Relaxed structures: Fm-3m ZrO2(111) on Fd-3m C(100)

3 cells of ZrO2(111) on 5 of C(100), with [10-1] along [001]; the film is strained by −0.9% and −4.7% in the plane and +3.4% along its normal. The learned potential PET-MAD placed the film on the substrate, for up to three pairs of terminations. DFT then relaxed up to 6 Å on each side of the interface, with the rest of the substrate held and the rest of the film rigid, and the same atoms of each slab alone.

The strained slab of Fm-3m ZrO2(111) alone (42 O and 21 Zr atoms), relaxed in r2SCAN+rVV10:
63
Lattice="2.5165 2.5165 0 -7.5494 5.0329 0 0 0 33.6" pbc="T T F"
O -0.918 0.631 6.886
O -1.757 3.986 6.886
O -5.112 4.825 6.886
Zr -0.384 2.613 7.735
Zr -3.74 3.452 7.735
Zr -4.578 6.807 7.735
O 1.039 1.19 8.515
O -2.316 2.029 8.515
O -3.155 5.384 8.515
O -0.405 2.634 9.941
O -3.761 3.473 9.941
O -4.6 6.828 9.941
Zr 1 1.229 10.727
Zr -2.355 2.068 10.727
Zr -3.194 5.423 10.727
O -0.952 0.665 11.51
O -1.791 4.02 11.51
O -5.146 4.859 11.51
O 0.96 1.268 12.988
O -2.395 2.107 12.988
O -3.234 5.462 12.988
Zr -0.987 0.699 13.767
Zr -1.826 4.054 13.767
Zr -5.181 4.893 13.767
O -0.419 2.647 14.545
O -3.774 3.486 14.545
O -4.613 6.841 14.545
O -0.997 0.709 16.021
O -1.836 4.064 16.021
O -5.191 4.903 16.021
Zr -0.428 2.656 16.801
Zr -3.783 3.495 16.801
Zr -4.622 6.85 16.801
O 0.979 1.249 17.578
O -2.376 2.087 17.578
O -3.215 5.443 17.578
O -0.438 2.666 19.055
O -3.793 3.505 19.055
O -4.632 6.861 19.055
Zr 0.97 1.258 19.834
Zr -2.385 2.097 19.834
Zr -3.224 5.452 19.834
O -0.978 0.689 20.612
O -1.817 4.045 20.612
O -5.172 4.883 20.612
O 0.937 1.29 22.083
O -2.419 2.129 22.083
O -3.257 5.484 22.083
Zr -1.016 0.724 22.859
Zr -1.854 4.08 22.859
Zr -5.21 4.918 22.859
O -0.45 2.676 23.642
O -3.805 3.515 23.642
O -4.644 6.871 23.642
O -1.055 0.763 25.066
O -1.894 4.118 25.066
O -5.249 4.957 25.066
Zr -0.468 2.688 25.849
Zr -3.823 3.526 25.849
Zr -4.662 6.882 25.849
O 0.904 1.323 26.702
O -2.451 2.162 26.702
O -3.29 5.517 26.702
